Relaxed structures: Ba2CuO2F

One point defect at a time was put into Ba2CuO2F: O vacancy; Ba vacancy. The perfect cell has 42 atoms. Its lattice was held, and the atoms relaxed.

Ba2CuO2F (R-3m), relaxed in r2SCAN+D3(BJ)-ATM:
{"group": "R-3m", "cell": {"a": 4.219, "c": 24.808}, "sites": [["Ba", "6c", 0, 0, 0.2324], ["Cu", "3a", 0, 0, 0], ["F", "3b", 0, 0, 0.5], ["O", "6c", 0, 0, 0.072]]}

A neutral O vacancy in Ba2CuO2F (R-3m), 42-atom cell, relaxed in r2SCAN:
{"group": "R3", "cell": {"a": 11.176, "c": 25.061}, "sites": [["Ba", "3a", 0, 0, 0.2312], ["Ba", "3a", 0, 0, 0.765], ["Ba", "9b", 0.0458, 0.2376, 0.4348], ["Ba", "9b", 0.0494, 0.2404, 0.9021], ["Ba", "9b", 0.1407, 0.7128, 0.2322], ["Ba", "9b", 0.1463, 0.716, 0.7647], ["Cu", "3a", 0, 0, 0.9954], ["Cu", "9b", 0.0448, 0.2372, 0.6652], ["Cu", "9b", 0.1433, 0.7127, 0.0008], ["F", "3a", 0, 0, 0.5005], ["F", "9b", 0.0472, 0.2394, 0.1671], ["F", "9b", 0.1542, 0.7113, 0.5035], ["O", "3a", 0, 0, 0.0719], ["O", "9b", 0.045, 0.2374, 0.5937], ["O", "9b", 0.0452, 0.2382, 0.7365], ["O", "9b", 0.1423, 0.7126, 0.0724], ["O", "9b", 0.1442, 0.7145, 0.9292]]}

A neutral O vacancy in Ba2CuO2F (R-3m), 42-atom cell, relaxed in PBEsol:
{"group": "R3", "cell": {"a": 11.025, "c": 25.199}, "sites": [["Ba", "3a", 0, 0, 0.2346], ["Ba", "3a", 0, 0, 0.7683], ["Ba", "9b", 0.0463, 0.8074, 0.4338], ["Ba", "9b", 0.0491, 0.8132, 0.9026], ["Ba", "9b", 0.1414, 0.4292, 0.2323], ["Ba", "9b", 0.1431, 0.4275, 0.7639], ["Cu", "3a", 0, 0, 0.0058], ["Cu", "9b", 0.0463, 0.8099, 0.666], ["Cu", "9b", 0.1409, 0.4292, 0.0012], ["F", "3a", 0, 0, 0.4994], ["F", "9b", 0.0452, 0.8218, 0.1627], ["F", "9b", 0.1427, 0.4277, 0.4999], ["O", "3a", 0, 0, 0.9302], ["O", "9b", 0.0458, 0.809, 0.595], ["O", "9b", 0.0483, 0.8111, 0.737], ["O", "9b", 0.1405, 0.4287, 0.9304], ["O", "9b", 0.1408, 0.429, 0.0722]]}

A neutral O vacancy in Ba2CuO2F (R-3m), 42-atom cell, relaxed in r2SCAN+D3(BJ)-ATM:
{"group": "R3", "cell": {"a": 11.163, "c": 24.808}, "sites": [["Ba", "3a", 0, 0, 0.2352], ["Ba", "3a", 0, 0, 0.769], ["Ba", "9b", 0.0464, 0.8074, 0.4351], ["Ba", "9b", 0.0496, 0.8132, 0.9014], ["Ba", "9b", 0.1414, 0.4288, 0.2312], ["Ba", "9b", 0.1431, 0.4269, 0.7648], ["Cu", "3a", 0, 0, 0.0046], ["Cu", "9b", 0.0459, 0.8098, 0.6656], ["Cu", "9b", 0.1409, 0.4292, 0.0018], ["F", "3a", 0, 0, 0.4995], ["F", "9b", 0.0441, 0.8209, 0.1634], ["F", "9b", 0.1412, 0.428, 0.4995], ["O", "3a", 0, 0, 0.9274], ["O", "9b", 0.0459, 0.8089, 0.5933], ["O", "9b", 0.0477, 0.8106, 0.7378], ["O", "9b", 0.1401, 0.4283, 0.9299], ["O", "9b", 0.141, 0.429, 0.074]]}

A neutral Ba vacancy in Ba2CuO2F (R-3m), 42-atom cell, spin-polarized, relaxed in r2SCAN:
{"group": "R3", "cell": {"a": 11.176, "c": 25.061}, "sites": [["Ba", "3a", 0, 0, 0.231], ["Ba", "9b", 0.0474, 0.2323, 0.8906], ["Ba", "9b", 0.0539, 0.2385, 0.4363], ["Ba", "9b", 0.1362, 0.7045, 0.7673], ["Ba", "9b", 0.1422, 0.7177, 0.2379], ["Cu", "3a", 0, 0, 0.9985], ["Cu", "9b", 0.0538, 0.2593, 0.6673], ["Cu", "9b", 0.153, 0.7239, 0.9981], ["F", "3a", 0, 0, 0.5054], ["F", "9b", 0.0546, 0.2418, 0.1691], ["F", "9b", 0.1145, 0.7192, 0.5043], ["O", "3a", 0, 0, 0.0699], ["O", "3a", 0, 0, 0.9272], ["O", "9b", 0.0527, 0.2484, 0.597], ["O", "9b", 0.0555, 0.2692, 0.7365], ["O", "9b", 0.1496, 0.7243, 0.9271], ["O", "9b", 0.1511, 0.7185, 0.0689]]}

A neutral Ba vacancy in Ba2CuO2F (R-3m), 42-atom cell, spin-polarized, relaxed in PBEsol:
{"group": "R3", "cell": {"a": 11.025, "c": 25.199}, "sites": [["Ba", "3a", 0, 0, 0.7679], ["Ba", "9b", 0.039, 0.8037, 0.8998], ["Ba", "9b", 0.05, 0.8094, 0.4288], ["Ba", "9b", 0.147, 0.4269, 0.23], ["Ba", "9b", 0.1484, 0.4324, 0.7746], ["Cu", "3a", 0, 0, 0.002], ["Cu", "9b", 0.0562, 0.8195, 0.6676], ["Cu", "9b", 0.1243, 0.4034, 0.0008], ["F", "3a", 0, 0, 0.4943], ["F", "9b", 0.0508, 0.7786, 0.1624], ["F", "9b", 0.147, 0.429, 0.4973], ["O", "3a", 0, 0, 0.0726], ["O", "3a", 0, 0, 0.9315], ["O", "9b", 0.0507, 0.8177, 0.5976], ["O", "9b", 0.0563, 0.8153, 0.738], ["O", "9b", 0.1149, 0.3916, 0.932], ["O", "9b", 0.1368, 0.4177, 0.0706]]}

A neutral Ba vacancy in Ba2CuO2F (R-3m), 42-atom cell, spin-polarized, relaxed in r2SCAN+D3(BJ)-ATM:
{"group": "R3", "cell": {"a": 11.163, "c": 24.808}, "sites": [["Ba", "3a", 0, 0, 0.7705], ["Ba", "9b", 0.0375, 0.8021, 0.8991], ["Ba", "9b", 0.0515, 0.8091, 0.4285], ["Ba", "9b", 0.1484, 0.4355, 0.7773], ["Ba", "9b", 0.1493, 0.4287, 0.2302], ["Cu", "3a", 0, 0, 0.0011], ["Cu", "9b", 0.058, 0.8206, 0.6692], ["Cu", "9b", 0.1294, 0.4092, 0.9983], ["F", "3a", 0, 0, 0.4946], ["F", "9b", 0.0532, 0.7818, 0.1624], ["F", "9b", 0.1457, 0.4223, 0.4979], ["O", "3a", 0, 0, 0.0731], ["O", "3a", 0, 0, 0.929], ["O", "9b", 0.0522, 0.8181, 0.5979], ["O", "9b", 0.0586, 0.8172, 0.7409], ["O", "9b", 0.1228, 0.4015, 0.9284], ["O", "9b", 0.1377, 0.4178, 0.0693]]}
